Relaxed surfaces of InBO3 (R-3c)

Miller indices refer to the conventional cell with roughly a = 4.8 Å, c = 15.5 Å. A slab's termination, or an adsorbate's site, needn't be the most stable one. Unless it was free, the lattice is the bulk crystal's, which may come from another functional.

A (10-17) slab (24 B, 24 In and 72 O atoms), relaxed in r2SCAN:
120
Lattice="9.6816 0 0 -2.4204 11.0645 0 0 0 26.2295" pbc="T T F"
O -0.806 4.225 7.225
O 3.942 4.212 7.175
O 6.224 4.801 7.167
B 4.862 5.09 7.507
B -0.055 5.227 7.732
O 1.267 5.235 7.873
In 6.966 6.595 7.862
O 0.835 0.552 8.141
O 4.798 6.351 8.126
O 5.626 0.68 8.154
O -0.727 6.434 8.211
In 7.372 3.349 8.28
In 2.395 3.6 8.334
O 8.386 1.525 8.564
O 3.508 1.711 8.646
B 0.107 1.558 8.651
B 4.899 1.696 8.658
O 6.5 8.219 9.043
O 1.744 8.071 9.171
O 0.691 2.656 9.286
O 5.561 2.785 9.261
In 0.011 11.041 9.303
In 4.757 11.003 9.311
O -1.036 9.146 9.596
B 2.4 9.125 9.632
O 3.804 9.141 9.61
B 7.28 9.212 9.613
O 7.966 4.362 10.134
In 0.084 7.289 10.082
In 4.729 7.283 10.101
O 3.13 4.41 10.185
O 1.768 10.246 10.19
O 6.588 10.244 10.207
O 5.925 5.477 10.591
O 1.051 5.44 10.74
B 7.301 5.446 10.666
B 2.42 5.457 10.72
In 0.033 3.593 11.147
In 4.871 3.626 11.149
O 1.753 0.706 11.189
O 6.565 0.723 11.186
O 7.986 6.531 11.152
O 3.106 6.527 11.251
B 2.438 1.782 11.698
O 3.813 1.787 11.663
B 7.26 1.792 11.698
O 8.634 1.779 11.652
O 5.52 8.104 12.006
O 0.689 8.105 12.071
In 2.386 10.971 12.14
In 7.238 10.986 12.143
O 1.749 2.846 12.223
O 6.584 2.867 12.218
O 3.456 9.144 12.633
B 4.837 9.137 12.609
O -1.382 9.163 12.585
B -0.002 9.152 12.623
O -0.679 4.459 13.027
O 4.161 4.478 13.042
In 7.278 7.33 13.067
In 2.403 7.331 13.162
O 0.679 10.203 13.202
O 5.521 10.184 13.188
B 0.002 5.51 13.607
O 1.382 5.499 13.645
B 4.845 5.525 13.621
O 6.225 5.518 13.597
O 5.518 0.731 14.012
O 0.671 0.752 14.007
In 2.444 3.676 14.087
In 7.296 3.691 14.089
O -0.689 6.557 14.159
O 4.162 6.558 14.224
B -0.018 1.815 14.531
B 4.842 1.805 14.532
O 3.468 1.818 14.577
O 8.289 1.811 14.567
O 0.668 2.891 15.041
O 5.537 2.875 15.044
O 6.575 8.135 14.978
In 2.388 0.004 15.082
O 1.696 8.131 15.078
In 4.811 11.035 15.081
O -1.051 9.222 15.49
B 7.262 9.205 15.51
B 2.381 9.216 15.564
O 3.757 9.185 15.638
O 3.094 4.417 16.023
O 7.914 4.416 16.039
O 6.552 10.252 16.045
In -0.084 7.373 16.147
In 4.953 7.379 16.129
O 1.716 10.3 16.096
O 1.036 5.516 16.634
B 2.401 5.45 16.616
O 5.877 5.521 16.62
B 7.281 5.537 16.598
O 1.73 0.941 16.943
In -0.011 3.621 16.927
In 4.924 3.658 16.918
O 6.541 0.812 16.969
O 7.938 6.59 17.059
O 3.182 6.443 17.186
B 7.203 1.901 17.571
O 8.594 1.886 17.584
B 2.313 2.04 17.579
O 3.716 2.072 17.665
In 4.73 0.248 17.95
In -2.395 11.062 17.896
O 0.727 8.228 18.018
O 6.476 2.918 18.076
O 1.586 3.045 18.089
O 4.883 8.31 18.103
In 2.716 8.067 18.367
O -1.267 9.426 18.357
B 0.055 9.435 18.498
B 4.819 9.572 18.723
O 0.806 10.437 19.004
O 3.457 9.861 19.063
O 5.739 10.45 19.055
